Relaxed structures from a DFT study of these cases:
- a 2-atom Ag cluster on Ir(111)
- a single Ag adatom on Ir(111)
- a 3-atom Ag cluster on Ir(111)
- a 4-atom Ag cluster on Ir(111)
- a 5-atom Ag cluster on Ir(111)
- a 6-atom Ag cluster on Ir(111)

They can include metastable forms and reference structures, such as a clean host or a free molecule. Learned potentials proposed many of the starting structures, and made any amorphous part.

A slab (AgIr64), relaxed in r2SCAN+rVV10 with the first 32 atoms held:
65
Lattice="10.8442 0 0 5.4221 9.3913 0 0 0 25.1" pbc="T T F"
Ir 1.356 0.783 2
Ir 4.067 0.783 2
Ir 6.778 0.783 2
Ir 9.489 0.783 2
Ir 2.711 3.13 2
Ir 5.422 3.13 2
Ir 8.133 3.13 2
Ir 10.844 3.13 2
Ir 4.067 5.478 2
Ir 6.778 5.478 2
Ir 9.489 5.478 2
Ir 12.2 5.478 2
Ir 5.422 7.826 2
Ir 8.133 7.826 2
Ir 10.844 7.826 2
Ir 13.555 7.826 2
Ir 2.711 1.565 4.214
Ir 5.422 1.565 4.214
Ir 8.133 1.565 4.214
Ir 10.844 1.565 4.214
Ir 4.067 3.913 4.214
Ir 6.778 3.913 4.214
Ir 9.489 3.913 4.214
Ir 12.2 3.913 4.214
Ir 5.422 6.261 4.214
Ir 8.133 6.261 4.214
Ir 10.844 6.261 4.214
Ir 13.555 6.261 4.214
Ir 6.778 8.609 4.214
Ir 9.489 8.609 4.214
Ir 12.2 8.609 4.214
Ir 14.911 8.609 4.214
Ir 8.132 -0.001 6.39
Ir 4.066 2.347 6.392
Ir 6.779 2.349 6.394
Ir 9.486 2.348 6.394
Ir 12.198 2.347 6.392
Ir 5.428 4.699 6.397
Ir 8.132 4.697 6.397
Ir 10.837 4.698 6.397
Ir 13.554 4.696 6.392
Ir 4.068 7.044 6.394
Ir 6.778 7.042 6.397
Ir 9.485 7.042 6.397
Ir 12.196 7.044 6.394
Ir 5.421 9.388 6.394
Ir 8.132 9.383 6.397
Ir 10.843 9.388 6.394
Ir 1.354 0.789 8.566
Ir 4.069 0.788 8.566
Ir 6.779 0.783 8.566
Ir 9.488 0.782 8.566
Ir 2.712 3.131 8.566
Ir 5.419 3.127 8.566
Ir 8.134 3.122 8.572
Ir 10.849 3.126 8.566
Ir 4.061 5.477 8.566
Ir 6.749 5.462 8.574
Ir 9.518 5.462 8.574
Ir 12.206 5.477 8.565
Ir 5.415 7.83 8.572
Ir 10.851 7.83 8.572
Ir 13.556 7.827 8.566
Ir 8.134 7.86 8.574
Ag 8.133 6.26 10.779

A slab (AgIr64), relaxed in r2SCAN+rVV10 with the first 32 atoms held:
65
Lattice="10.8442 0 0 5.4221 9.3913 0 0 0 25.1" pbc="T T F"
Ir 1.356 0.783 2
Ir 4.067 0.783 2
Ir 6.778 0.783 2
Ir 9.489 0.783 2
Ir 2.711 3.13 2
Ir 5.422 3.13 2
Ir 8.133 3.13 2
Ir 10.844 3.13 2
Ir 4.067 5.478 2
Ir 6.778 5.478 2
Ir 9.489 5.478 2
Ir 12.2 5.478 2
Ir 5.422 7.826 2
Ir 8.133 7.826 2
Ir 10.844 7.826 2
Ir 13.555 7.826 2
Ir 2.711 1.565 4.214
Ir 5.422 1.565 4.214
Ir 8.133 1.565 4.214
Ir 10.844 1.565 4.214
Ir 4.067 3.913 4.214
Ir 6.778 3.913 4.214
Ir 9.489 3.913 4.214
Ir 12.2 3.913 4.214
Ir 5.422 6.261 4.214
Ir 8.133 6.261 4.214
Ir 10.844 6.261 4.214
Ir 13.555 6.261 4.214
Ir 6.778 8.609 4.214
Ir 9.489 8.609 4.214
Ir 12.2 8.609 4.214
Ir 14.911 8.609 4.214
Ir 4.061 2.349 6.394
Ir 6.781 2.349 6.394
Ir 9.491 2.35 6.396
Ir 12.195 2.349 6.396
Ir 5.421 4.696 6.394
Ir 8.136 4.697 6.396
Ir 10.843 4.695 6.398
Ir 13.55 4.697 6.396
Ir 4.066 7.043 6.391
Ir 6.776 7.043 6.391
Ir 9.488 7.038 6.396
Ir 12.198 7.038 6.396
Ir 5.421 9.39 6.391
Ir 8.131 9.39 6.394
Ir 10.843 9.386 6.394
Ir 13.555 9.39 6.394
Ir 1.357 0.778 8.567
Ir 4.067 0.783 8.567
Ir 6.776 0.783 8.567
Ir 9.486 0.778 8.567
Ir 2.72 3.125 8.569
Ir 5.422 3.129 8.567
Ir 8.124 3.125 8.569
Ir 10.844 3.101 8.576
Ir 4.071 5.478 8.567
Ir 6.772 5.478 8.567
Ir 9.463 5.492 8.576
Ir 12.224 5.492 8.575
Ir 5.421 7.826 8.565
Ir 8.13 7.83 8.567
Ir 10.844 7.836 8.569
Ir 13.557 7.83 8.567
Ag 10.845 4.697 10.794

A slab (AgIr64), relaxed in RPBE with the first 32 atoms held:
65
Lattice="10.9924 0 0 5.4962 9.5197 0 0 0 25.4431" pbc="T T F"
Ir 1.375 0.794 2.027
Ir 4.122 0.794 2.027
Ir 6.871 0.794 2.027
Ir 9.619 0.794 2.027
Ir 2.748 3.173 2.027
Ir 5.496 3.173 2.027
Ir 8.244 3.173 2.027
Ir 10.992 3.173 2.027
Ir 4.122 5.553 2.027
Ir 6.871 5.553 2.027
Ir 9.619 5.553 2.027
Ir 12.367 5.553 2.027
Ir 5.496 7.933 2.027
Ir 8.244 7.933 2.027
Ir 10.992 7.933 2.027
Ir 13.74 7.933 2.027
Ir 2.748 1.586 4.272
Ir 5.496 1.586 4.272
Ir 8.244 1.586 4.272
Ir 10.992 1.586 4.272
Ir 4.122 3.966 4.272
Ir 6.871 3.966 4.272
Ir 9.619 3.966 4.272
Ir 12.367 3.966 4.272
Ir 5.496 6.347 4.272
Ir 8.244 6.347 4.272
Ir 10.992 6.347 4.272
Ir 13.74 6.347 4.272
Ir 6.871 8.727 4.272
Ir 9.619 8.727 4.272
Ir 12.367 8.727 4.272
Ir 15.115 8.727 4.272
Ir 8.245 0 6.475
Ir 1.373 2.38 6.475
Ir 4.123 2.38 6.475
Ir 6.872 2.381 6.477
Ir 9.617 2.381 6.478
Ir 2.748 4.761 6.475
Ir 5.504 4.764 6.483
Ir 8.245 4.762 6.482
Ir 10.985 4.765 6.483
Ir 4.124 7.141 6.477
Ir 6.873 7.139 6.482
Ir 9.617 7.139 6.482
Ir 12.365 7.141 6.477
Ir 5.497 9.518 6.478
Ir 8.245 9.511 6.483
Ir 10.993 9.518 6.478
Ir 1.371 0.799 8.679
Ir 4.123 0.799 8.679
Ir 6.87 0.793 8.679
Ir 9.617 0.793 8.679
Ir 2.747 3.173 8.678
Ir 5.491 3.168 8.678
Ir 8.244 3.163 8.684
Ir 10.996 3.168 8.678
Ir 6.841 5.536 8.689
Ir 9.646 5.536 8.69
Ir 4.115 5.551 8.678
Ir 12.372 5.551 8.678
Ir 5.487 7.938 8.684
Ir 11.001 7.938 8.684
Ir 13.74 7.934 8.679
Ir 8.244 7.966 8.69
Ag 8.244 6.346 10.975

A slab (AgIr64), relaxed in PBEsol with the first 32 atoms held:
65
Lattice="10.834 0 0 5.417 9.3825 0 0 0 25.0764" pbc="T T F"
Ir 1.355 0.782 1.998
Ir 4.063 0.782 1.998
Ir 6.772 0.782 1.998
Ir 9.48 0.782 1.998
Ir 2.708 3.127 1.998
Ir 5.417 3.127 1.998
Ir 8.125 3.127 1.998
Ir 10.834 3.127 1.998
Ir 4.063 5.473 1.998
Ir 6.772 5.473 1.998
Ir 9.48 5.473 1.998
Ir 12.188 5.473 1.998
Ir 5.417 7.819 1.998
Ir 8.125 7.819 1.998
Ir 10.834 7.819 1.998
Ir 13.542 7.819 1.998
Ir 2.708 1.564 4.21
Ir 5.417 1.564 4.21
Ir 8.125 1.564 4.21
Ir 10.834 1.564 4.21
Ir 4.063 3.909 4.21
Ir 6.772 3.909 4.21
Ir 9.48 3.909 4.21
Ir 12.189 3.909 4.21
Ir 5.417 6.255 4.21
Ir 8.125 6.255 4.21
Ir 10.834 6.255 4.21
Ir 13.542 6.255 4.21
Ir 6.772 8.601 4.21
Ir 9.48 8.601 4.21
Ir 12.188 8.601 4.21
Ir 14.897 8.601 4.21
Ir 8.126 0 6.387
Ir 1.354 2.345 6.388
Ir 4.064 2.345 6.388
Ir 6.774 2.347 6.39
Ir 9.478 2.347 6.39
Ir 2.709 4.692 6.388
Ir 5.424 4.695 6.394
Ir 8.126 4.694 6.394
Ir 10.828 4.695 6.394
Ir 4.065 7.038 6.39
Ir 6.774 7.036 6.394
Ir 9.478 7.036 6.394
Ir 12.187 7.038 6.39
Ir 5.418 9.381 6.39
Ir 8.126 9.376 6.394
Ir 10.835 9.381 6.39
Ir 1.353 0.788 8.557
Ir 4.065 0.788 8.557
Ir 6.772 0.782 8.557
Ir 9.479 0.782 8.557
Ir 2.709 3.128 8.556
Ir 5.413 3.123 8.557
Ir 8.126 3.119 8.563
Ir 10.839 3.123 8.557
Ir 4.056 5.472 8.557
Ir 6.742 5.456 8.566
Ir 9.509 5.457 8.566
Ir 12.195 5.472 8.557
Ir 5.409 7.823 8.563
Ir 10.842 7.823 8.563
Ir 13.543 7.82 8.557
Ir 8.126 7.853 8.566
Ag 8.125 6.254 10.752

A slab (Ag2Ir64), relaxed in r2SCAN+rVV10 with the first 32 atoms held:
66
Lattice="10.8442 0 0 5.4221 9.3913 0 0 0 25.1" pbc="T T F"
Ir 1.356 0.783 2
Ir 4.067 0.783 2
Ir 6.778 0.783 2
Ir 9.489 0.783 2
Ir 2.711 3.13 2
Ir 5.422 3.13 2
Ir 8.133 3.13 2
Ir 10.844 3.13 2
Ir 4.067 5.478 2
Ir 6.778 5.478 2
Ir 9.489 5.478 2
Ir 12.2 5.478 2
Ir 5.422 7.826 2
Ir 8.133 7.826 2
Ir 10.844 7.826 2
Ir 13.555 7.826 2
Ir 2.711 1.565 4.214
Ir 5.422 1.565 4.214
Ir 8.133 1.565 4.214
Ir 10.844 1.565 4.214
Ir 4.067 3.913 4.214
Ir 6.778 3.913 4.214
Ir 9.489 3.913 4.214
Ir 12.2 3.913 4.214
Ir 5.422 6.261 4.214
Ir 8.133 6.261 4.214
Ir 10.844 6.261 4.214
Ir 13.555 6.261 4.214
Ir 6.778 8.609 4.214
Ir 9.489 8.609 4.214
Ir 12.2 8.609 4.214
Ir 14.911 8.609 4.214
Ir 0.001 0.002 6.392
Ir 2.721 0.002 6.408
Ir 5.421 0 6.401
Ir 8.126 0.004 6.398
Ir 1.357 2.346 6.397
Ir 4.069 2.337 6.408
Ir 6.775 2.344 6.399
Ir 9.486 2.349 6.393
Ir 2.709 4.693 6.392
Ir 5.422 4.691 6.392
Ir 8.135 4.694 6.395
Ir 10.841 4.696 6.393
Ir 6.781 7.045 6.392
Ir 9.49 7.047 6.399
Ir 12.192 7.047 6.398
Ir 14.909 7.044 6.39
Ir 1.339 0.786 8.571
Ir 4.04 0.798 8.586
Ir 6.814 0.774 8.576
Ir 9.495 0.781 8.566
Ir 2.7 3.143 8.571
Ir 8.139 3.135 8.574
Ir 10.842 3.131 8.567
Ir 5.423 3.17 8.57
Ir 4.064 5.484 8.565
Ir 6.774 5.48 8.564
Ir 9.487 5.47 8.574
Ir 12.204 5.473 8.565
Ir 5.416 7.825 8.565
Ir 8.099 7.804 8.571
Ir 10.87 7.798 8.576
Ir 13.562 7.822 8.564
Ag 5.468 1.602 10.808
Ag 9.478 8.549 10.808

A slab (Ag2Ir64), relaxed in r2SCAN+rVV10 with the first 32 atoms held:
66
Lattice="10.8442 0 0 5.4221 9.3913 0 0 0 25.1" pbc="T T F"
Ir 1.356 0.783 2
Ir 4.067 0.783 2
Ir 6.778 0.783 2
Ir 9.489 0.783 2
Ir 2.711 3.13 2
Ir 5.422 3.13 2
Ir 8.133 3.13 2
Ir 10.844 3.13 2
Ir 4.067 5.478 2
Ir 6.778 5.478 2
Ir 9.489 5.478 2
Ir 12.2 5.478 2
Ir 5.422 7.826 2
Ir 8.133 7.826 2
Ir 10.844 7.826 2
Ir 13.555 7.826 2
Ir 2.711 1.565 4.214
Ir 5.422 1.565 4.214
Ir 8.133 1.565 4.214
Ir 10.844 1.565 4.214
Ir 4.067 3.913 4.214
Ir 6.778 3.913 4.214
Ir 9.489 3.913 4.214
Ir 12.2 3.913 4.214
Ir 5.422 6.261 4.214
Ir 8.133 6.261 4.214
Ir 10.844 6.261 4.214
Ir 13.555 6.261 4.214
Ir 6.778 8.609 4.214
Ir 9.489 8.609 4.214
Ir 12.2 8.609 4.214
Ir 14.911 8.609 4.214
Ir 1.358 2.349 6.393
Ir 4.069 2.349 6.395
Ir 9.483 2.35 6.394
Ir 6.775 2.351 6.399
Ir 2.713 4.697 6.395
Ir 5.426 4.698 6.404
Ir 8.129 4.699 6.4
Ir 10.838 4.698 6.397
Ir 4.068 7.04 6.399
Ir 6.778 7.038 6.4
Ir 9.485 7.042 6.398
Ir 12.196 7.044 6.393
Ir 5.421 9.385 6.394
Ir 8.132 9.384 6.397
Ir 10.843 9.388 6.393
Ir 13.553 9.39 6.393
Ir 1.354 0.788 8.566
Ir 4.067 0.784 8.565
Ir 6.781 0.778 8.568
Ir 9.491 0.784 8.566
Ir 2.706 3.127 8.569
Ir 5.416 3.099 8.58
Ir 8.145 3.113 8.572
Ir 10.849 3.126 8.566
Ir 4.036 5.488 8.579
Ir 6.774 5.476 8.558
Ir 9.523 5.466 8.578
Ir 12.201 5.478 8.565
Ir 5.413 7.845 8.572
Ir 10.851 7.83 8.573
Ir 13.553 7.831 8.567
Ir 8.139 7.862 8.578
Ag 5.51 4.748 10.823
Ag 8.065 6.221 10.807

A slab (Ag2Ir64), relaxed in RPBE with the first 32 atoms held:
66
Lattice="10.9924 0 0 5.4962 9.5197 0 0 0 25.4431" pbc="T T F"
Ir 1.375 0.794 2.027
Ir 4.122 0.794 2.027
Ir 6.871 0.794 2.027
Ir 9.619 0.794 2.027
Ir 2.748 3.173 2.027
Ir 5.496 3.173 2.027
Ir 8.244 3.173 2.027
Ir 10.992 3.173 2.027
Ir 4.122 5.553 2.027
Ir 6.871 5.553 2.027
Ir 9.619 5.553 2.027
Ir 12.367 5.553 2.027
Ir 5.496 7.933 2.027
Ir 8.244 7.933 2.027
Ir 10.992 7.933 2.027
Ir 13.74 7.933 2.027
Ir 2.748 1.586 4.272
Ir 5.496 1.586 4.272
Ir 8.244 1.586 4.272
Ir 10.992 1.586 4.272
Ir 4.122 3.966 4.272
Ir 6.871 3.966 4.272
Ir 9.619 3.966 4.272
Ir 12.367 3.966 4.272
Ir 5.496 6.347 4.272
Ir 8.244 6.347 4.272
Ir 10.992 6.347 4.272
Ir 13.74 6.347 4.272
Ir 6.871 8.727 4.272
Ir 9.619 8.727 4.272
Ir 12.367 8.727 4.272
Ir 15.115 8.727 4.272
Ir 0.002 0.002 6.475
Ir 2.761 0.004 6.495
Ir 5.496 0 6.488
Ir 8.236 0.005 6.483
Ir 1.377 2.378 6.479
Ir 4.126 2.367 6.495
Ir 6.868 2.377 6.483
Ir 9.616 2.381 6.476
Ir 2.747 4.757 6.475
Ir 5.497 4.755 6.476
Ir 8.246 4.759 6.478
Ir 10.99 4.761 6.476
Ir 6.875 7.142 6.476
Ir 9.62 7.144 6.483
Ir 12.358 7.144 6.483
Ir 15.113 7.141 6.473
Ir 1.356 0.797 8.682
Ir 4.097 0.807 8.709
Ir 6.907 0.787 8.691
Ir 9.625 0.792 8.678
Ir 2.736 3.186 8.682
Ir 5.498 3.214 8.684
Ir 8.252 3.179 8.685
Ir 10.991 3.174 8.68
Ir 9.618 5.543 8.685
Ir 12.371 5.548 8.678
Ir 4.119 5.559 8.676
Ir 6.866 5.555 8.675
Ir 5.49 7.932 8.676
Ir 8.21 7.911 8.684
Ir 11.017 7.904 8.691
Ir 13.748 7.929 8.675
Ag 5.548 1.645 10.999
Ag 9.593 8.652 11

A slab (Ag2Ir64), relaxed in PBEsol with the first 32 atoms held:
66
Lattice="10.834 0 0 5.417 9.3825 0 0 0 25.0764" pbc="T T F"
Ir 1.355 0.782 1.998
Ir 4.063 0.782 1.998
Ir 6.772 0.782 1.998
Ir 9.48 0.782 1.998
Ir 2.708 3.127 1.998
Ir 5.417 3.127 1.998
Ir 8.125 3.127 1.998
Ir 10.834 3.127 1.998
Ir 4.063 5.473 1.998
Ir 6.772 5.473 1.998
Ir 9.48 5.473 1.998
Ir 12.188 5.473 1.998
Ir 5.417 7.819 1.998
Ir 8.125 7.819 1.998
Ir 10.834 7.819 1.998
Ir 13.542 7.819 1.998
Ir 2.708 1.564 4.21
Ir 5.417 1.564 4.21
Ir 8.125 1.564 4.21
Ir 10.834 1.564 4.21
Ir 4.063 3.909 4.21
Ir 6.772 3.909 4.21
Ir 9.48 3.909 4.21
Ir 12.189 3.909 4.21
Ir 5.417 6.255 4.21
Ir 8.125 6.255 4.21
Ir 10.834 6.255 4.21
Ir 13.542 6.255 4.21
Ir 6.772 8.601 4.21
Ir 9.48 8.601 4.21
Ir 12.188 8.601 4.21
Ir 14.897 8.601 4.21
Ir 0.001 0.002 6.387
Ir 2.719 0.002 6.404
Ir 5.417 0 6.398
Ir 8.119 0.004 6.394
Ir 1.356 2.344 6.392
Ir 4.066 2.336 6.404
Ir 6.769 2.343 6.395
Ir 9.478 2.347 6.389
Ir 2.708 4.689 6.387
Ir 5.417 4.688 6.388
Ir 8.127 4.69 6.391
Ir 10.832 4.692 6.389
Ir 6.775 7.039 6.387
Ir 9.481 7.04 6.395
Ir 12.181 7.04 6.394
Ir 14.896 7.037 6.385
Ir 1.337 0.785 8.561
Ir 4.035 0.798 8.575
Ir 6.809 0.774 8.567
Ir 9.487 0.781 8.556
Ir 2.697 3.141 8.561
Ir 8.133 3.132 8.564
Ir 10.832 3.128 8.558
Ir 5.419 3.167 8.563
Ir 4.06 5.479 8.554
Ir 6.768 5.475 8.553
Ir 9.479 5.465 8.564
Ir 12.193 5.468 8.556
Ir 5.411 7.818 8.554
Ir 8.092 7.797 8.563
Ir 10.86 7.79 8.567
Ir 13.551 7.814 8.554
Ag 5.456 1.595 10.779
Ag 9.471 8.55 10.779

A slab (Ag3Ir64), relaxed in r2SCAN+rVV10 with the first 32 atoms held:
67
Lattice="10.8442 0 0 5.4221 9.3913 0 0 0 25.1" pbc="T T F"
Ir 1.356 0.783 2
Ir 4.067 0.783 2
Ir 6.778 0.783 2
Ir 9.489 0.783 2
Ir 2.711 3.13 2
Ir 5.422 3.13 2
Ir 8.133 3.13 2
Ir 10.844 3.13 2
Ir 4.067 5.478 2
Ir 6.778 5.478 2
Ir 9.489 5.478 2
Ir 12.2 5.478 2
Ir 5.422 7.826 2
Ir 8.133 7.826 2
Ir 10.844 7.826 2
Ir 13.555 7.826 2
Ir 2.711 1.565 4.214
Ir 5.422 1.565 4.214
Ir 8.133 1.565 4.214
Ir 10.844 1.565 4.214
Ir 4.067 3.913 4.214
Ir 6.778 3.913 4.214
Ir 9.489 3.913 4.214
Ir 12.2 3.913 4.214
Ir 5.422 6.261 4.214
Ir 8.133 6.261 4.214
Ir 10.844 6.261 4.214
Ir 13.555 6.261 4.214
Ir 6.778 8.609 4.214
Ir 9.489 8.609 4.214
Ir 12.2 8.609 4.214
Ir 14.911 8.609 4.214
Ir 1.357 2.345 6.392
Ir 4.065 2.349 6.396
Ir 6.773 2.345 6.392
Ir 9.487 2.347 6.386
Ir 2.716 4.702 6.405
Ir 5.414 4.701 6.405
Ir 8.132 4.695 6.386
Ir 10.843 4.695 6.386
Ir 6.767 7.044 6.405
Ir 9.487 7.046 6.392
Ir 12.207 7.044 6.405
Ir 14.909 7.042 6.403
Ir 5.418 9.382 6.406
Ir 8.13 9.389 6.396
Ir 10.845 9.389 6.396
Ir 13.556 9.382 6.406
Ir 1.365 0.795 8.572
Ir 4.067 0.783 8.568
Ir 6.769 0.795 8.573
Ir 9.489 0.823 8.57
Ir 2.706 3.117 8.572
Ir 5.429 3.117 8.573
Ir 8.136 3.132 8.562
Ir 10.844 3.132 8.562
Ir 4.068 5.435 8.58
Ir 6.813 5.459 8.569
Ir 9.49 5.477 8.561
Ir 12.166 5.459 8.571
Ir 5.461 7.848 8.579
Ir 8.149 7.828 8.572
Ir 10.83 7.828 8.572
Ir 13.518 7.848 8.58
Ag 5.486 6.225 10.835
Ag 13.495 6.225 10.836
Ag 14.913 8.68 10.835

A slab (Ag3Ir64), relaxed in r2SCAN+rVV10 with the first 32 atoms held:
67
Lattice="10.8442 0 0 5.4221 9.3913 0 0 0 25.1" pbc="T T F"
Ir 1.356 0.783 2
Ir 4.067 0.783 2
Ir 6.778 0.783 2
Ir 9.489 0.783 2
Ir 2.711 3.13 2
Ir 5.422 3.13 2
Ir 8.133 3.13 2
Ir 10.844 3.13 2
Ir 4.067 5.478 2
Ir 6.778 5.478 2
Ir 9.489 5.478 2
Ir 12.2 5.478 2
Ir 5.422 7.826 2
Ir 8.133 7.826 2
Ir 10.844 7.826 2
Ir 13.555 7.826 2
Ir 2.711 1.565 4.214
Ir 5.422 1.565 4.214
Ir 8.133 1.565 4.214
Ir 10.844 1.565 4.214
Ir 4.067 3.913 4.214
Ir 6.778 3.913 4.214
Ir 9.489 3.913 4.214
Ir 12.2 3.913 4.214
Ir 5.422 6.261 4.214
Ir 8.133 6.261 4.214
Ir 10.844 6.261 4.214
Ir 13.555 6.261 4.214
Ir 6.778 8.609 4.214
Ir 9.489 8.609 4.214
Ir 12.2 8.609 4.214
Ir 14.911 8.609 4.214
Ir 0.01 0.002 6.405
Ir 2.711 0 6.404
Ir 5.413 0.002 6.405
Ir 8.133 0.003 6.392
Ir 1.359 2.339 6.406
Ir 4.063 2.339 6.406
Ir 6.776 2.347 6.396
Ir 9.491 2.347 6.396
Ir 2.711 4.696 6.386
Ir 5.425 4.694 6.392
Ir 8.133 4.698 6.396
Ir 10.841 4.694 6.392
Ir 4.067 7.043 6.386
Ir 12.2 7.043 6.386
Ir 6.784 7.051 6.406
Ir 9.482 7.051 6.406
Ir 1.318 0.804 8.58
Ir 4.105 0.805 8.58
Ir 6.793 0.784 8.572
Ir 9.474 0.784 8.572
Ir 5.431 3.143 8.572
Ir 8.133 3.131 8.569
Ir 10.835 3.143 8.572
Ir 2.711 3.17 8.571
Ir 4.065 5.479 8.562
Ir 6.772 5.465 8.573
Ir 9.495 5.464 8.573
Ir 12.201 5.479 8.562
Ir 5.388 7.807 8.571
Ir 8.133 7.782 8.579
Ir 10.878 7.806 8.57
Ir 13.555 7.824 8.562
Ag 2.712 1.637 10.836
Ag 6.718 8.575 10.836
Ag 9.55 8.575 10.836

A slab (Ag3Ir64), relaxed in r2SCAN+rVV10 with the first 32 atoms held:
67
Lattice="10.8442 0 0 5.4221 9.3913 0 0 0 25.1" pbc="T T F"
Ir 1.356 0.783 2
Ir 4.067 0.783 2
Ir 6.778 0.783 2
Ir 9.489 0.783 2
Ir 2.711 3.13 2
Ir 5.422 3.13 2
Ir 8.133 3.13 2
Ir 10.844 3.13 2
Ir 4.067 5.478 2
Ir 6.778 5.478 2
Ir 9.489 5.478 2
Ir 12.2 5.478 2
Ir 5.422 7.826 2
Ir 8.133 7.826 2
Ir 10.844 7.826 2
Ir 13.555 7.826 2
Ir 2.711 1.565 4.214
Ir 5.422 1.565 4.214
Ir 8.133 1.565 4.214
Ir 10.844 1.565 4.214
Ir 4.067 3.913 4.214
Ir 6.778 3.913 4.214
Ir 9.489 3.913 4.214
Ir 12.2 3.913 4.214
Ir 5.422 6.261 4.214
Ir 8.133 6.261 4.214
Ir 10.844 6.261 4.214
Ir 13.555 6.261 4.214
Ir 6.778 8.609 4.214
Ir 9.489 8.609 4.214
Ir 12.2 8.609 4.214
Ir 14.911 8.609 4.214
Ir 2.711 -0.001 6.389
Ir 8.133 0.003 6.397
Ir 1.356 2.348 6.388
Ir 4.065 2.348 6.388
Ir 6.781 2.354 6.403
Ir 9.484 2.354 6.402
Ir 5.425 4.694 6.399
Ir 8.133 4.697 6.4
Ir 10.84 4.694 6.399
Ir 13.555 4.698 6.395
Ir 4.065 7.041 6.393
Ir 6.777 7.042 6.391
Ir 9.489 7.042 6.391
Ir 12.2 7.041 6.394
Ir 5.421 9.39 6.391
Ir 10.845 9.39 6.391
Ir 1.357 0.779 8.564
Ir 4.065 0.78 8.564
Ir 6.772 0.769 8.57
Ir 9.494 0.769 8.57
Ir 2.711 3.126 8.563
Ir 5.392 3.121 8.571
Ir 8.133 3.103 8.575
Ir 10.874 3.121 8.57
Ir 4.061 5.481 8.575
Ir 6.765 5.503 8.576
Ir 9.501 5.503 8.576
Ir 12.204 5.481 8.574
Ir 5.421 7.829 8.565
Ir 8.133 7.826 8.563
Ir 10.844 7.829 8.565
Ir 13.555 7.825 8.568
Ag 6.729 3.881 10.839
Ag 9.537 3.881 10.839
Ag 8.133 2.713 12.768

A slab (Ag3Ir64), relaxed in RPBE with the first 32 atoms held:
67
Lattice="10.9924 0 0 5.4962 9.5197 0 0 0 25.4431" pbc="T T F"
Ir 1.375 0.794 2.027
Ir 4.122 0.794 2.027
Ir 6.871 0.794 2.027
Ir 9.619 0.794 2.027
Ir 2.748 3.173 2.027
Ir 5.496 3.173 2.027
Ir 8.244 3.173 2.027
Ir 10.992 3.173 2.027
Ir 4.122 5.553 2.027
Ir 6.871 5.553 2.027
Ir 9.619 5.553 2.027
Ir 12.367 5.553 2.027
Ir 5.496 7.933 2.027
Ir 8.244 7.933 2.027
Ir 10.992 7.933 2.027
Ir 13.74 7.933 2.027
Ir 2.748 1.586 4.272
Ir 5.496 1.586 4.272
Ir 8.244 1.586 4.272
Ir 10.992 1.586 4.272
Ir 4.122 3.966 4.272
Ir 6.871 3.966 4.272
Ir 9.619 3.966 4.272
Ir 12.367 3.966 4.272
Ir 5.496 6.347 4.272
Ir 8.244 6.347 4.272
Ir 10.992 6.347 4.272
Ir 13.74 6.347 4.272
Ir 6.871 8.727 4.272
Ir 9.619 8.727 4.272
Ir 12.367 8.727 4.272
Ir 15.115 8.727 4.272
Ir 0.012 0.003 6.492
Ir 2.748 0 6.491
Ir 5.485 0.003 6.492
Ir 8.244 0.003 6.475
Ir 1.378 2.369 6.492
Ir 4.119 2.369 6.492
Ir 6.868 2.379 6.479
Ir 9.621 2.379 6.479
Ir 2.748 4.759 6.47
Ir 5.499 4.759 6.475
Ir 8.244 4.763 6.479
Ir 10.99 4.758 6.475
Ir 4.123 7.14 6.47
Ir 6.878 7.149 6.492
Ir 9.611 7.149 6.492
Ir 12.366 7.14 6.47
Ir 1.335 0.816 8.701
Ir 4.161 0.816 8.701
Ir 6.888 0.796 8.683
Ir 9.601 0.796 8.684
Ir 2.748 3.214 8.682
Ir 5.507 3.187 8.683
Ir 8.244 3.173 8.681
Ir 10.982 3.187 8.683
Ir 6.864 5.537 8.684
Ir 9.625 5.537 8.683
Ir 4.12 5.554 8.674
Ir 12.368 5.554 8.674
Ir 5.461 7.913 8.683
Ir 8.244 7.888 8.701
Ir 11.028 7.913 8.683
Ir 13.741 7.931 8.674
Ag 2.748 1.682 11.028
Ag 6.788 8.68 11.029
Ag 9.701 8.68 11.029

A slab (Ag3Ir64), relaxed in PBEsol with the first 32 atoms held:
67
Lattice="10.834 0 0 5.417 9.3825 0 0 0 25.0764" pbc="T T F"
Ir 1.355 0.782 1.998
Ir 4.063 0.782 1.998
Ir 6.772 0.782 1.998
Ir 9.48 0.782 1.998
Ir 2.708 3.127 1.998
Ir 5.417 3.127 1.998
Ir 8.125 3.127 1.998
Ir 10.834 3.127 1.998
Ir 4.063 5.473 1.998
Ir 6.772 5.473 1.998
Ir 9.48 5.473 1.998
Ir 12.188 5.473 1.998
Ir 5.417 7.819 1.998
Ir 8.125 7.819 1.998
Ir 10.834 7.819 1.998
Ir 13.542 7.819 1.998
Ir 2.708 1.564 4.21
Ir 5.417 1.564 4.21
Ir 8.125 1.564 4.21
Ir 10.834 1.564 4.21
Ir 4.063 3.909 4.21
Ir 6.772 3.909 4.21
Ir 9.48 3.909 4.21
Ir 12.189 3.909 4.21
Ir 5.417 6.255 4.21
Ir 8.125 6.255 4.21
Ir 10.834 6.255 4.21
Ir 13.542 6.255 4.21
Ir 6.772 8.601 4.21
Ir 9.48 8.601 4.21
Ir 12.188 8.601 4.21
Ir 14.897 8.601 4.21
Ir 0.009 0.001 6.402
Ir 2.709 0 6.402
Ir 5.408 0.001 6.402
Ir 8.126 0.003 6.387
Ir 1.357 2.337 6.402
Ir 4.06 2.337 6.402
Ir 6.77 2.345 6.391
Ir 9.482 2.345 6.391
Ir 2.709 4.691 6.381
Ir 5.42 4.69 6.387
Ir 8.126 4.693 6.391
Ir 10.832 4.69 6.387
Ir 4.063 7.037 6.381
Ir 6.777 7.044 6.402
Ir 9.474 7.044 6.402
Ir 12.188 7.037 6.381
Ir 1.315 0.805 8.571
Ir 4.102 0.804 8.571
Ir 6.787 0.784 8.563
Ir 9.464 0.784 8.563
Ir 5.427 3.14 8.563
Ir 8.126 3.127 8.559
Ir 10.824 3.14 8.563
Ir 2.709 3.167 8.564
Ir 4.061 5.474 8.551
Ir 6.765 5.458 8.563
Ir 9.486 5.458 8.563
Ir 12.19 5.474 8.551
Ir 5.383 7.799 8.564
Ir 8.126 7.773 8.571
Ir 10.868 7.799 8.564
Ir 13.543 7.817 8.551
Ag 2.708 1.625 10.807
Ag 6.719 8.571 10.807
Ag 9.532 8.571 10.807
